Relaxed surfaces of Tc7AlNb6 (R-3)

Miller indices refer to the conventional cell with roughly a = 11.8 Å, c = 5.5 Å. A slab's termination, or an adsorbate's site, needn't be the most stable one. Unless it was free, the lattice is the bulk crystal's, which may come from another functional.

A (11-20) slab (4 Al, 24 Nb and 28 Tc atoms), relaxed in r2SCAN:
56
Lattice="5.4627 0 0 -1.8209 13.637 0 0 0 26.59" pbc="T T F"
Tc 0.927 13.548 7.617
Al 3.621 13.604 7.579
Nb 1.848 11.25 8.3
Tc 2.805 4.32 8.43
Nb -0.05 4.366 8.371
Tc -0.886 11.161 8.401
Nb 3.653 1.885 9
Tc 0.865 1.994 9.09
Nb 0.021 8.745 9.069
Tc 2.679 8.815 9.202
Nb 3.591 6.38 9.847
Tc 0.848 6.31 9.897
Nb -0.038 13.156 9.897
Tc 2.719 13.13 10.007
Tc 4.593 3.908 10.739
Nb 1.901 3.889 10.788
Tc 0.922 10.721 10.755
Nb 3.691 10.685 10.81
Nb -0.039 1.496 11.636
Tc 2.733 1.465 11.571
Tc -0.87 8.263 11.588
Nb 1.794 8.307 11.631
Nb -0.034 5.808 12.436
Tc 2.735 5.881 12.413
Nb 1.794 12.617 12.468
Tc -0.899 12.674 12.474
Tc 0.911 3.426 13.292
Al 3.638 3.413 13.291
Al 0.004 10.224 13.299
Tc 2.731 10.211 13.298
Nb 1.848 1.02 14.122
Tc 4.541 0.963 14.116
Tc 0.907 7.756 14.177
Nb 3.675 7.829 14.154
Nb 1.848 5.33 14.959
Tc 4.512 5.374 15.002
Nb 3.681 12.141 14.953
Tc 0.908 12.172 15.018
Tc 2.72 2.916 15.835
Nb -0.05 2.952 15.78
Nb 1.741 9.748 15.802
Tc -0.951 9.729 15.851
Tc 0.922 0.507 16.583
Nb 3.68 0.481 16.692
Nb 0.051 7.257 16.743
Tc 2.794 7.327 16.693
Tc 0.962 4.822 17.388
Nb 3.621 4.892 17.521
Tc 2.777 11.643 17.5
Nb -0.012 11.752 17.59
Tc 4.528 2.476 18.189
Tc 0.837 9.317 18.16
Nb 3.692 9.271 18.219
Nb 1.794 2.387 18.29
Al 0.021 0.033 19.011
Tc 2.715 0.089 18.973

A (11-20) slab (2 Al, 12 Nb and 14 Tc atoms), relaxed in r2SCAN with the first 12 atoms held:
28
Lattice="5.4627 0 0 1.8209 6.8185 0 0 0 25.7518" pbc="T T F"
Tc 2.732 1.447 10.753
Nb 5.42 1.488 10.805
Nb 5.42 5.8 11.619
Tc 2.732 5.866 11.609
Tc 0.91 3.409 12.457
Al 3.642 3.409 12.457
Nb 1.864 1.018 13.295
Tc 4.552 0.953 13.304
Nb 1.864 5.331 14.109
Tc 4.552 5.371 14.16
Nb 5.42 2.939 14.947
Tc 2.732 2.915 15.008
Tc 2.814 4.288 7.62
Nb 5.394 4.372 7.557
Nb 3.629 1.898 8.238
Tc 0.824 2 8.368
Nb 3.574 6.364 9.023
Tc 6.3 6.297 9.089
Tc 4.566 3.899 9.927
Nb 1.872 3.877 9.976
Tc 0.938 0.513 15.758
Nb 3.69 0.467 15.869
Tc 6.408 4.842 16.647
Nb 3.628 4.918 16.753
Tc 4.562 2.46 17.371
Nb 1.808 2.405 17.461
Tc 2.717 0.081 18.141
Al 0.026 0.013 18.181

A (10-10) slab (4 Al, 24 Nb and 28 Tc atoms), relaxed in r2SCAN:
56
Lattice="5.4627 0 0 0 11.81 0 0 0 27.9834" pbc="T T F"
Nb 1.829 10.188 7.578
Tc 4.411 10.225 7.627
Nb 3.658 0.881 7.897
Tc 0.918 0.853 8.06
Tc 2.796 3.324 8.502
Nb 0.041 3.405 8.456
Al 1.845 5.913 8.913
Tc 4.59 5.883 8.979
Nb 3.624 8.353 9.291
Tc 0.939 8.468 9.34
Tc 2.689 10.971 9.844
Nb 5.379 10.974 9.903
Tc 4.555 1.702 10.318
Nb 1.86 1.668 10.368
Nb 3.592 4.272 10.789
Tc 0.896 4.193 10.851
Nb 0.04 6.729 11.252
Tc 2.717 6.754 11.344
Tc 4.538 9.243 11.763
Nb 1.854 9.305 11.806
Al 3.641 -0.001 12.32
Tc 0.906 11.802 12.297
Nb 5.423 2.502 12.758
Tc 2.733 2.552 12.782
Tc 4.557 5.061 13.239
Nb 1.786 5.074 13.32
Tc 0.901 7.622 13.74
Nb 3.683 7.563 13.77
Tc 2.741 10.093 14.244
Nb 5.422 10.152 14.213
Nb 1.856 0.831 14.663
Tc 4.548 0.844 14.744
Tc 0.909 3.353 15.201
Nb 3.682 3.403 15.225
Al 0.001 5.906 15.663
Tc 2.736 5.913 15.687
Nb 1.788 8.41 16.177
Tc 4.566 8.472 16.22
Tc 0.925 10.961 16.639
Nb 3.602 10.986 16.732
Tc 2.746 1.712 17.133
Nb 0.05 1.633 17.194
Nb 1.781 4.237 17.615
Tc 4.55 4.203 17.666
Tc 0.953 6.744 18.139
Nb 3.725 6.741 18.08
Tc 2.703 9.247 18.643
Nb 0.018 9.362 18.692
Tc 4.514 0.022 19.004
Al 1.797 11.802 19.071
Nb 3.601 2.5 19.527
Tc 0.846 2.581 19.481
Tc 2.724 5.052 19.924
Nb 5.446 5.024 20.087
Nb 1.813 7.527 20.406
Tc 4.693 7.49 20.357

A (3-2-12) slab (5 Al, 30 Nb and 35 Tc atoms), relaxed in r2SCAN:
70
Lattice="7.7301 0 0 2.5735 12.7551 0 0 0 23.8076" pbc="T T F"
Nb 2.528 1.815 7.444
Nb 7.73 5.462 7.445
Nb 5.111 3.697 7.548
Tc 2.534 4.526 7.541
Tc 5.198 6.425 7.542
Nb 2.636 7.235 7.531
Nb 5.194 9.165 7.487
Tc 2.595 9.948 7.547
Al 7.726 10.937 7.476
Nb 10.237 12.702 7.463
Tc 5.096 0.964 7.565
Tc 7.729 2.702 7.561
Tc 7.792 8.146 7.555
Tc 5.103 11.918 7.554
Nb 8.996 9.14 9.623
Nb 6.452 12.727 9.618
Tc 1.288 0.92 9.653
Nb 6.453 1.798 9.692
Tc 3.856 2.733 9.675
Nb 1.313 3.678 9.67
Tc 6.446 4.554 9.653
Al 3.864 5.47 9.709
Tc 9.014 6.377 9.669
Nb 6.417 7.259 9.657
Tc 3.872 8.209 9.659
Tc 6.413 10 9.686
Nb 3.844 10.952 9.695
Tc 9.025 11.849 9.678
Al 0 0 11.904
Tc 5.135 0.921 11.911
Nb 2.523 1.781 11.883
Tc 7.714 2.754 11.9
Nb 5.113 3.664 11.875
Tc 2.561 4.545 11.919
Tc 5.152 6.378 11.904
Nb 2.592 7.27 11.857
Tc 7.742 8.21 11.889
Nb 5.191 9.091 11.933
Tc 2.589 10.001 11.907
Nb 7.781 10.974 11.925
Tc 5.169 11.834 11.896
Nb 7.712 5.485 11.95
Tc 1.279 0.906 14.13
Nb 6.46 1.803 14.113
Tc 3.891 2.755 14.121
Tc 6.432 4.546 14.148
Tc 1.29 6.378 14.139
Al 6.44 7.285 14.098
Nb 8.99 9.077 14.138
Tc 6.447 10.022 14.132
Nb 3.85 10.957 14.116
Nb 3.852 0.028 14.19
Nb 1.308 3.615 14.185
Nb 3.887 5.496 14.151
Tc 3.858 8.201 14.155
Tc 9.016 11.835 14.155
Tc 2.575 10.053 16.247
Tc 5.207 11.791 16.243
Nb 0.066 0.053 16.345
Tc 5.201 0.837 16.254
Al 2.578 1.818 16.332
Tc 7.708 2.807 16.26
Nb 5.109 3.59 16.32
Tc 2.512 4.609 16.252
Nb 7.667 5.52 16.276
Tc 5.106 6.33 16.266
Tc 7.769 8.229 16.267
Nb 5.192 9.058 16.26
Nb 2.573 7.294 16.362
Nb 7.776 10.94 16.363

A (14-50) slab (5 Al, 30 Nb and 35 Tc atoms), relaxed in r2SCAN:
70
Lattice="5.4627 0 0 1.8209 18.04 0 0 0 23.7919" pbc="T T F"
Nb 3.626 9.034 7.443
Nb 5.485 11.589 7.435
Tc 0.853 1.345 7.547
Nb 3.594 1.251 7.458
Tc 2.735 3.808 7.519
Nb 5.367 3.895 7.504
Nb 1.897 6.387 7.534
Tc 4.573 6.496 7.528
Tc 6.355 9 7.548
Nb 1.876 14.205 7.486
Al 3.642 16.76 7.472
Tc 6.378 16.76 7.545
Tc 2.726 11.604 7.559
Tc 4.631 14.133 7.553
Nb 1.84 2.622 9.649
Nb 5.433 7.69 9.649
Tc 4.552 10.296 9.628
Tc 6.388 12.897 9.642
Nb 5.421 15.504 9.611
Nb 1.859 18.029 9.613
Tc 2.737 0.026 9.684
Tc 4.534 2.57 9.65
Al 3.645 5.146 9.698
Tc 0.91 5.152 9.653
Tc 2.741 7.736 9.659
Nb 1.795 10.319 9.696
Nb 3.688 12.866 9.683
Tc 2.722 15.445 9.693
Tc 0.905 1.297 11.882
Nb 3.665 1.271 11.913
Tc 2.737 3.858 11.91
Nb 5.44 3.883 11.879
Nb 1.857 6.431 11.852
Tc 4.554 6.445 11.911
Tc 0.91 9.004 11.894
Nb 3.686 9.054 11.918
Tc 2.731 11.597 11.896
Al 5.463 11.597 11.896
Nb 1.776 14.14 11.874
Tc 4.552 14.19 11.898
Tc 6.371 16.749 11.881
Nb 3.606 16.763 11.94
Tc 2.731 0.002 14.139
Al 5.459 0.008 14.094
Nb 1.802 2.532 14.143
Tc 4.57 2.585 14.142
Tc 0.905 5.128 14.108
Tc 2.741 7.749 14.099
Nb 1.775 10.328 14.109
Tc 4.537 10.297 14.15
Nb 3.668 12.875 14.096
Tc 2.722 15.459 14.133
Nb 5.492 15.504 14.143
Nb 3.604 5.166 14.178
Nb 5.504 7.69 14.181
Tc 6.374 12.898 14.164
Tc 2.789 3.809 16.245
Tc 4.547 6.435 16.247
Tc 6.294 9.061 16.239
Tc 2.736 11.591 16.233
Tc 4.57 14.194 16.244
Tc 0.907 1.346 16.273
Nb 3.737 1.259 16.287
Nb 5.511 3.904 16.334
Al 1.821 6.435 16.32
Nb 3.587 8.99 16.306
Nb 1.837 14.16 16.349
Tc 6.352 16.698 16.264
Nb 3.566 16.807 16.257
Nb 5.44 11.605 16.357

A (10-11) slab (6 Al, 36 Nb and 42 Tc atoms), relaxed in r2SCAN:
84
Lattice="7.0574 0 0 -1.4094 12.9356 0 0 0 29.2353" pbc="T T F"
Al 5.643 12.843 7.623
Tc 3.531 3.723 7.949
Tc -0.725 10.244 7.969
Nb 4.26 1.258 8.157
Nb 0.006 7.75 8.196
Tc 0.669 5.095 8.613
Tc 3.536 11.566 8.552
Nb 1.427 2.471 8.739
Nb 4.213 8.922 8.746
Tc 5.005 6.436 9.148
Tc 0.756 12.868 9.087
Nb 5.652 3.73 9.467
Nb 1.419 10.2 9.475
Tc 6.331 1.138 9.795
Tc 2.09 7.587 9.782
Nb 2.834 4.944 10.074
Nb 5.643 11.382 10.115
Tc 3.509 2.291 10.479
Tc -0.717 8.76 10.486
Nb 0.022 6.19 10.856
Nb 2.861 12.665 10.865
Tc 0.74 3.535 11.169
Tc 3.546 9.993 11.166
Nb 1.374 0.937 11.537
Nb 4.19 7.406 11.532
Tc 4.943 4.779 11.836
Tc 0.717 11.256 11.844
Al 5.647 2.161 12.22
Al 1.412 8.623 12.215
Tc 2.129 5.988 12.564
Tc 4.945 12.458 12.567
Nb 2.87 3.371 12.877
Nb 5.696 9.836 12.891
Tc 3.505 0.759 13.249
Tc -0.728 7.222 13.249
Nb -0.017 4.569 13.555
Nb 2.807 11.033 13.564
Tc 0.725 1.997 13.94
Tc 3.546 8.463 13.941
Nb 4.244 5.834 14.334
Nb 0.013 12.299 14.334
Tc 4.943 3.233 14.617
Tc 0.71 9.694 14.619
Nb 5.641 0.628 14.901
Nb 1.409 7.093 14.901
Tc 2.107 4.465 15.294
Tc 4.929 10.931 15.295
Nb 2.847 1.895 15.672
Nb 5.671 8.359 15.68
Tc 6.381 5.705 15.987
Tc 2.148 12.169 15.987
Nb -0.043 3.092 16.344
Nb 2.783 9.557 16.358
Tc 0.708 0.47 16.669
Tc 3.524 6.94 16.671
Al 4.241 4.304 17.02
Al 0.007 10.767 17.016
Tc 4.936 1.671 17.391
Tc 0.71 8.149 17.4
Nb 1.463 5.521 17.703
Nb 4.279 11.991 17.699
Tc 2.107 2.934 18.07
Tc 4.913 9.393 18.066
Nb 2.792 0.263 18.371
Nb 5.631 6.738 18.38
Tc 6.37 4.168 18.749
Tc 2.144 10.637 18.756
Nb 0.01 1.545 19.121
Nb 2.819 7.983 19.161
Tc -0.678 11.79 19.44
Tc 3.563 5.341 19.453
Nb 4.235 2.728 19.76
Nb 0.001 9.198 19.768
Tc 4.897 0.059 20.148
Tc 0.648 6.492 20.087
Nb 1.441 4.006 20.489
Nb 4.226 10.456 20.497
Tc 4.984 7.833 20.622
Tc 2.117 1.361 20.684
Nb 5.647 5.178 21.039
Nb 1.393 11.669 21.078
Tc 6.378 2.684 21.266
Tc 2.122 9.205 21.286
Al 0.01 0.084 21.613

A (02-21) slab (6 Al, 36 Nb and 42 Tc atoms), relaxed in r2SCAN:
84
Lattice="7.7301 0 0 2.583 15.2429 0 0 0 25.9798" pbc="T T F"
Tc 6.229 1.552 7.609
Nb 6.368 6.624 7.84
Nb 7.819 14.459 7.835
Tc 5.108 4.388 8.135
Tc 6.259 11.919 8.132
Nb 3.85 1.973 8.175
Nb 5.106 9.654 8.253
Tc 5.331 14.863 8.546
Tc 4.015 7.237 8.552
Nb 2.537 4.861 8.741
Nb 3.794 12.48 8.705
Tc 1.363 2.454 9.072
Tc 2.693 10.065 9.061
Al 0.022 0.016 9.257
Al 1.313 7.637 9.27
Tc 7.703 5.271 9.529
Tc 8.988 12.859 9.537
Nb 7.777 10.399 9.685
Nb 6.486 2.794 9.767
Tc 6.445 8.043 10.029
Tc 5.161 0.42 10.083
Nb 6.403 13.225 10.34
Nb 5.111 5.619 10.413
Tc 3.872 3.247 10.578
Tc 5.145 10.85 10.588
Nb 2.538 0.86 10.811
Nb 3.811 8.477 10.839
Tc 2.556 6.072 11.121
Tc 3.85 13.69 11.086
Nb 1.326 3.699 11.407
Nb 2.602 11.33 11.394
Tc 7.723 1.297 11.679
Tc 9.001 8.92 11.651
Nb 7.748 6.555 11.89
Nb 9.023 14.179 11.883
Tc 7.741 11.72 12.145
Tc 6.47 4.126 12.201
Nb 6.424 9.413 12.44
Nb 5.123 1.796 12.47
Tc 5.174 6.987 12.731
Tc 6.457 14.598 12.727
Al 3.866 4.571 12.999
Al 5.155 12.2 12.981
Tc 3.848 9.784 13.249
Tc 2.565 2.173 13.252
Nb 2.598 7.359 13.539
Nb 3.899 14.975 13.51
Tc 1.28 5.052 13.835
Tc 2.552 12.646 13.779
Nb 7.729 2.593 14.097
Nb 9.003 10.216 14.09
Tc 6.446 0.232 14.301
Tc 7.751 7.852 14.329
Nb 6.42 5.442 14.586
Nb 7.695 13.072 14.573
Tc 5.171 3.081 14.893
Tc 6.465 10.7 14.859
Nb 5.211 8.295 15.14
Nb 3.901 0.669 15.168
Tc 3.877 5.922 15.391
Tc 5.149 13.525 15.402
Nb 2.619 3.547 15.64
Nb 3.91 11.152 15.567
Tc 1.278 1.108 15.896
Tc 2.577 8.729 15.951
Nb 2.535 13.978 16.213
Nb 1.245 6.373 16.295
Tc 7.763 3.913 16.443
Tc 9.049 11.501 16.451
Al 6.417 1.513 16.723
Al 7.708 9.135 16.71
Tc 6.329 6.706 16.919
Tc 7.659 14.318 16.908
Nb 6.485 11.911 17.239
Nb 5.227 4.292 17.275
Tc 3.69 1.909 17.433
Tc 5.006 9.535 17.428
Nb 3.916 7.118 17.726
Tc 2.763 4.853 17.847
Tc 3.914 12.383 17.845
Nb 5.171 14.799 17.805
Nb 1.203 2.312 18.145
Nb 2.653 10.147 18.14
Tc 2.792 15.22 18.371

A (21-30) slab (8 Al, 48 Nb and 56 Tc atoms), relaxed in r2SCAN:
112
Lattice="5.4627 0 0 0 31.2462 0 0 0 23.8868" pbc="T T F"
Tc 0.783 2.24 7.57
Nb 3.679 2.218 7.597
Tc 0.936 6.674 7.619
Nb 3.751 6.719 7.586
Nb 3.741 11.082 7.591
Tc 0.891 11.169 7.631
Tc 0.945 15.595 7.628
Al 3.692 15.596 7.595
Tc 0.858 20.072 7.636
Nb 3.703 20.102 7.564
Nb 3.694 24.59 7.569
Nb 3.703 29.036 7.58
Tc 0.896 24.611 7.674
Tc 0.893 29.007 7.691
Nb 5.448 13.425 8.636
Nb 0.003 17.768 8.626
Tc 2.81 0.015 8.714
Nb 0.079 0.051 8.725
Nb 0.075 4.42 8.663
Tc 2.807 4.477 8.685
Tc 2.695 8.921 8.727
Al 5.429 8.914 8.738
Tc 2.769 13.3 8.709
Tc 2.793 17.894 8.721
Nb 0.057 22.349 8.661
Tc 2.809 22.327 8.711
Tc 2.792 26.808 8.713
Nb 5.451 26.805 8.77
Nb 1.847 15.603 9.942
Al 1.789 2.246 10.045
Tc 4.522 2.247 10.019
Nb 1.744 6.733 9.985
Tc 4.509 6.696 9.99
Nb 1.737 11.119 9.984
Tc 4.517 11.137 10.007
Nb 1.743 20.065 10.019
Tc 4.514 20.093 9.974
Tc 4.503 24.549 10.017
Nb 1.819 24.606 10.044
Tc 4.494 29.044 10.027
Tc 4.546 15.602 10.064
Nb 1.804 28.993 10.058
Nb 3.604 4.45 11.23
Nb 3.659 8.931 11.245
Tc 0.907 13.365 11.249
Tc 0.914 17.835 11.233
Tc 0.907 22.337 11.242
Nb 3.601 0.051 11.289
Tc 0.897 4.497 11.277
Tc 0.883 8.921 11.322
Nb 3.611 13.36 11.304
Nb 3.69 17.862 11.266
Nb 3.675 22.283 11.274
Tc 0.898 26.793 11.309
Al 3.635 26.797 11.318
Tc 0.904 31.239 11.284
Nb 0.031 2.263 12.583
Tc 2.735 2.258 12.638
Tc 2.759 6.702 12.565
Nb 5.445 6.692 12.642
Tc 2.745 11.127 12.609
Nb 0.041 15.572 12.598
Tc 2.738 15.631 12.603
Al 0.006 20.073 12.568
Tc 2.743 20.076 12.577
Tc 2.735 24.533 12.645
Nb 5.43 24.587 12.612
Nb 5.414 29.007 12.621
Nb 0.038 11.173 12.657
Tc 2.728 29.034 12.654
Tc 4.558 0.021 13.822
Al 1.852 13.378 13.841
Nb 1.837 17.876 13.829
Nb 1.823 22.263 13.843
Nb 1.795 0.02 13.945
Nb 1.904 4.504 13.903
Tc 4.588 4.487 13.88
Nb 1.898 8.89 13.902
Tc 4.595 8.927 13.896
Tc 4.582 13.376 13.868
Tc 4.61 17.825 13.859
Tc 4.602 22.32 13.869
Nb 1.899 26.804 13.868
Tc 4.591 26.777 13.913
Al 3.675 6.709 15.149
Nb 3.653 20.065 15.117
Tc 0.873 2.323 15.178
Tc 0.947 6.703 15.159
Tc 0.835 11.146 15.201
Nb 3.567 11.203 15.224
Tc 0.831 15.608 15.173
Nb 3.563 15.572 15.162
Tc 0.85 20.061 15.174
Tc 0.833 24.542 15.176
Nb 3.585 24.52 15.225
Tc 0.848 28.976 15.166
Nb 3.657 2.198 15.251
Nb 3.638 29.102 15.261
Tc 2.749 17.862 16.196
Tc 2.745 22.258 16.213
Tc 2.697 0.028 16.258
Al 5.413 0.027 16.292
Tc 2.75 4.454 16.256
Nb 5.364 4.541 16.296
Tc 2.705 8.949 16.268
Nb 5.353 8.904 16.3
Tc 2.859 13.383 16.317
Nb 5.426 13.405 16.29
Nb 5.402 17.833 16.307
Nb 5.411 22.279 16.318
Tc 2.784 26.797 16.251
Nb 5.402 26.767 16.323

A (07-72) slab (8 Al, 48 Nb and 56 Tc atoms), relaxed in r2SCAN:
112
Lattice="11.81 0 0 0 14.4553 0 0 0 23.8863" pbc="T T F"
Nb 3.309 6.157 7.516
Tc 2.611 1.026 7.613
Nb 5.026 2.038 7.554
Tc 0.99 5.237 7.571
Nb 8.281 8.317 7.614
Nb 1.639 10.262 7.565
Tc 4.19 11.392 7.644
Nb 6.643 12.25 7.585
Al 11.784 14.448 7.6
Tc 7.657 3.083 7.65
Nb 10.14 4.159 7.65
Tc 5.857 7.198 7.656
Tc 10.994 9.295 7.662
Tc 9.187 13.413 7.661
Nb 9.311 1.33 8.648
Nb 7.541 5.494 8.644
Nb 10.947 11.768 8.647
Tc 6.696 0.318 8.683
Tc 11.761 2.432 8.729
Nb 2.476 3.451 8.698
Tc 5.004 4.444 8.697
Tc 10.028 6.53 8.71
Nb 0.81 7.489 8.713
Tc 3.318 8.596 8.716
Tc 8.427 10.657 8.746
Tc 1.676 12.664 8.705
Nb 4.22 13.764 8.706
Al 5.88 9.628 8.757
Nb 1.696 0.678 9.948
Tc 4.261 1.739 9.989
Nb 6.794 2.712 10.007
Tc 9.314 3.814 10.014
Tc 2.569 5.865 10.011
Nb 5.075 6.929 10.005
Tc 7.611 7.943 10.02
Nb 10.189 8.985 10.034
Tc 0.882 9.992 9.996
Nb 3.444 11.005 10.005
Tc 5.944 12.034 10.01
Nb 8.415 13.109 10.024
Al 0.041 4.84 10.05
Tc 10.982 14.106 10.058
Nb 10.99 2.115 11.236
Nb 9.313 6.178 11.248
Al 5.906 -0.001 11.286
Tc 8.464 1.041 11.263
Tc 1.712 3.096 11.269
Nb 4.242 4.131 11.304
Tc 6.76 5.171 11.256
Tc -0.001 7.234 11.282
Nb 2.491 8.287 11.322
Tc 5.049 9.279 11.322
Nb 7.558 10.303 11.279
Tc 10.125 11.361 11.25
Nb 0.839 12.333 11.27
Tc 3.367 13.412 11.271
Tc 0.856 0.352 12.564
Nb 3.414 1.344 12.564
Tc 5.906 2.397 12.605
Nb 8.402 3.453 12.638
Tc 10.955 4.46 12.631
Nb 1.663 5.5 12.582
Tc 4.193 6.535 12.618
Nb 6.725 7.516 12.65
Tc 9.251 8.59 12.623
Al 11.808 9.632 12.6
Tc 2.538 10.674 12.615
Nb 5.066 11.753 12.616
Tc 7.59 12.725 12.636
Nb 10.157 13.783 12.607
Al 5.864 4.791 13.836
Tc 6.733 9.981 13.829
Nb 7.526 0.646 13.852
Tc 10.104 1.688 13.867
Nb 0.83 2.702 13.881
Tc 3.336 3.766 13.875
Tc 8.401 5.817 13.872
Nb 10.921 6.919 13.879
Tc 1.644 7.892 13.897
Nb 4.209 8.953 13.938
Nb 9.3 10.977 13.862
Tc 11.771 12.053 13.876
Nb 2.461 13.081 13.881
Tc 5.023 14.094 13.891
Al 0.025 0.003 15.13
Tc 9.288 13.429 15.14
Tc 2.587 1.035 15.17
Nb 5.095 2.142 15.174
Tc 7.687 3.101 15.176
Nb 10.174 4.137 15.242
Tc 0.901 5.187 15.189
Nb 3.429 6.18 15.188
Tc 5.954 7.199 15.157
Nb 8.404 8.301 15.239
Tc 11.019 9.313 15.203
Nb 1.685 10.322 15.18
Tc 4.229 11.422 15.181
Nb 6.768 12.318 15.239
Tc 6.72 0.336 16.224
Tc 0.048 2.433 16.231
Nb 7.575 5.472 16.236
Tc 10.058 6.548 16.236
Tc 8.528 10.673 16.225
Tc 1.715 12.694 16.242
Nb 9.434 1.314 16.273
Tc 4.915 4.394 16.315
Nb 0.879 7.593 16.332
Tc 3.294 8.605 16.273
Al 5.931 9.638 16.286
Nb 11.072 11.836 16.301
Nb 4.266 13.825 16.322
Nb 2.596 3.474 16.37

A (41-50) slab (5 Al, 30 Nb and 35 Tc atoms), relaxed in r2SCAN:
70
Lattice="5.4627 0 0 -1.8209 18.04 0 0 0 26.3076" pbc="T T F"
Nb 0.018 8.897 7.579
Tc 2.595 8.992 7.662
Nb 0.042 4.481 8.192
Tc 2.672 4.467 8.26
Tc -0.889 11.158 8.495
Nb 1.749 11.279 8.489
Al 0.062 0.026 8.816
Tc 2.773 0.022 8.85
Tc 4.6 6.843 9.03
Nb 1.85 6.857 8.974
Tc 0.94 13.626 9.433
Nb 3.725 13.573 9.408
Nb 1.82 2.318 9.563
Tc 4.606 2.449 9.631
Tc 0.861 9.217 10.011
Nb 3.627 9.272 10.031
Tc 2.766 15.95 10.248
Nb -0.003 16.056 10.164
Tc 0.858 4.806 10.572
Nb 3.555 4.791 10.632
Al -0.021 11.582 11.001
Tc 2.708 11.606 10.961
Nb 3.699 0.357 11.146
Tc 0.938 0.37 11.262
Nb 0.001 7.155 11.603
Tc 2.698 7.197 11.555
Nb 1.764 13.953 11.84
Tc -0.92 13.976 11.874
Tc 2.734 2.745 12.148
Nb 0.046 2.796 12.174
Tc -0.934 9.559 12.564
Nb 1.769 9.62 12.561
Tc 0.915 16.367 12.755
Nb 3.623 16.358 12.816
Al 1.821 5.154 13.154
Tc 4.552 5.154 13.154
Nb 3.66 11.991 13.492
Tc 0.906 11.982 13.553
Nb 1.873 0.688 13.747
Tc 4.576 0.749 13.744
Nb 3.596 7.512 14.134
Tc 0.908 7.563 14.16
Tc 2.741 14.372 14.433
Nb 0.057 14.395 14.467
Nb 3.641 3.154 14.705
Tc 0.944 3.112 14.752
Tc 2.704 9.938 15.046
Nb -0.058 9.952 15.162
Tc -0.887 16.742 15.347
Al 1.841 16.766 15.307
Nb 0.087 5.518 15.675
Tc 2.783 5.502 15.736
Nb 1.824 12.292 16.144
Tc -0.945 12.399 16.06
Nb 0.015 1.036 16.277
Tc 2.781 1.092 16.296
Tc 4.499 7.86 16.677
Nb 1.822 7.991 16.745
Tc 0.881 14.722 16.875
Nb 3.559 14.776 16.899
Nb 1.791 3.452 17.333
Tc 4.505 3.465 17.277
Tc 0.869 10.287 17.458
Al 3.58 10.283 17.492
Nb 0.072 17.07 17.818
Tc 2.709 17.191 17.813
Tc 0.97 5.842 18.048
Nb 3.599 5.828 18.115
Tc 1.046 1.317 18.646
Nb 3.624 1.412 18.729

A (3-1-21) slab (8 Al, 48 Nb and 56 Tc atoms), relaxed in r2SCAN:
112
Lattice="9.9771 0 0 2.0013 13.9723 0 0 0 27.4021" pbc="T T F"
Al 0.061 0.099 7.629
Tc 3.085 8.987 7.828
Tc 2.029 1.977 7.862
Nb 4.971 10.676 8.043
Nb 4.008 3.718 8.081
Tc 6.102 5.678 8.206
Tc 7.102 12.673 8.193
Nb 6.987 0.408 8.353
Nb 7.945 7.377 8.376
Tc 8.966 2.261 8.656
Nb 0.957 4.167 8.731
Tc 9.951 9.284 8.703
Nb 1.962 11.147 8.724
Tc 2.969 5.903 9.021
Tc 3.975 12.919 8.96
Nb 4.991 7.781 9.145
Nb 3.992 0.785 9.152
Tc 5.941 2.651 9.412
Tc 6.934 9.632 9.404
Nb 7.904 4.558 9.598
Nb 8.887 11.534 9.596
Tc 9.932 6.399 9.851
Tc 10.92 13.372 9.882
Nb 2.005 8.263 10.02
Nb 1.009 1.318 10.067
Tc 3.018 3.173 10.346
Tc 4.006 10.156 10.327
Al 5.015 5.025 10.584
Al 6.013 12.011 10.577
Tc 7.01 6.874 10.761
Tc 8.007 13.859 10.768
Nb 9.019 8.72 11.032
Nb 8.008 1.732 11.051
Tc 10.016 3.599 11.195
Tc 11.028 10.564 11.19
Nb 2.055 5.429 11.438
Nb 3.058 12.418 11.441
Tc 3.002 0.317 11.68
Tc 4.002 7.303 11.674
Nb 4.983 2.189 11.874
Nb 5.976 9.174 11.868
Tc 6.993 3.997 12.121
Tc 7.992 10.981 12.109
Nb 8.992 5.799 12.356
Nb 9.992 12.776 12.362
Tc 9.974 0.71 12.572
Tc 10.979 7.692 12.561
Nb 1.933 2.585 12.831
Nb 2.932 9.566 12.818
Tc 3.981 4.427 13.044
Tc 4.978 11.409 13.033
Nb 5.97 6.272 13.204
Nb 6.97 13.257 13.196
Tc 6.967 1.126 13.489
Tc 7.97 8.11 13.479
Al 8.977 3.001 13.709
Al 9.977 9.978 13.693
Tc 1.006 4.868 13.924
Tc 2.01 11.852 13.913
Nb 3.006 6.706 14.198
Nb 4.008 13.694 14.206
Tc 3.999 1.57 14.369
Tc 4.995 8.552 14.358
Nb 6.044 3.412 14.584
Nb 7.044 10.394 14.571
Tc 7.974 5.287 14.842
Tc 8.979 12.268 14.83
Nb 8.961 0.203 15.04
Nb 9.961 7.179 15.046
Tc 0.985 1.998 15.293
Tc 1.984 8.981 15.281
Nb 3.001 3.804 15.534
Nb 3.993 10.789 15.528
Tc 4.974 5.675 15.728
Tc 5.974 12.662 15.722
Nb 5.919 0.56 15.961
Nb 6.921 7.55 15.964
Tc 7.925 2.414 16.212
Tc 8.938 9.379 16.207
Nb 9.935 4.258 16.37
Nb 10.945 11.246 16.351
Tc 1.966 6.104 16.641
Tc 2.97 13.092 16.634
Al 2.963 0.968 16.825
Al 3.962 7.954 16.818
Tc 4.97 2.822 17.075
Tc 5.959 9.805 17.056
Nb 7.967 11.66 17.335
Nb 6.972 4.715 17.382
Tc 10.035 13.578 17.52
Tc 9.021 6.579 17.551
Nb 10.066 1.445 17.807
Nb 11.05 8.42 17.804
Tc 2.043 3.347 17.998
Tc 3.035 10.328 17.99
Nb 4.984 12.194 18.25
Nb 3.985 5.198 18.258
Tc 5.002 0.06 18.442
Tc 6.007 7.076 18.381
Nb 7.014 1.831 18.678
Tc 9.002 3.695 18.699
Nb 8.02 8.811 18.671
Tc 9.988 10.717 18.746
Nb 1.031 5.601 19.027
Nb 1.989 12.57 19.049
Tc 1.874 0.305 19.209
Tc 2.875 7.301 19.196
Nb 4.969 9.26 19.321
Nb 4.006 2.302 19.359
Tc 6.947 11.002 19.541
Tc 5.892 3.991 19.574
Al 8.916 12.879 19.773
